Relaxed crystal structures

Pd5S8 (F-43m), relaxed in r2SCAN:
{"group": "F-43m", "cell": {"a": 10.002}, "sites": [["Pd", "4a", 0, 0, 0], ["Pd", "16e", 0.376, 0.376, 0.376], ["S", "16e", 0.1357, 0.1357, 0.1357], ["S", "16e", 0.6145, 0.6145, 0.6145]]}

Pt5Se8 (F-43m), relaxed in r2SCAN:
{"group": "F-43m", "cell": {"a": 10.489}, "sites": [["Pt", "4a", 0, 0, 0], ["Pt", "16e", 0.3762, 0.3762, 0.3762], ["Se", "16e", 0.1355, 0.1355, 0.1355], ["Se", "16e", 0.6153, 0.6153, 0.6153]]}

Sb5Se8 (F-43m), relaxed in r2SCAN:
{"group": "F-43m", "cell": {"a": 11.832}, "sites": [["Sb", "4a", 0, 0, 0], ["Sb", "16e", 0.384, 0.384, 0.384], ["Se", "16e", 0.127, 0.127, 0.127], ["Se", "16e", 0.6171, 0.6171, 0.6171]]}
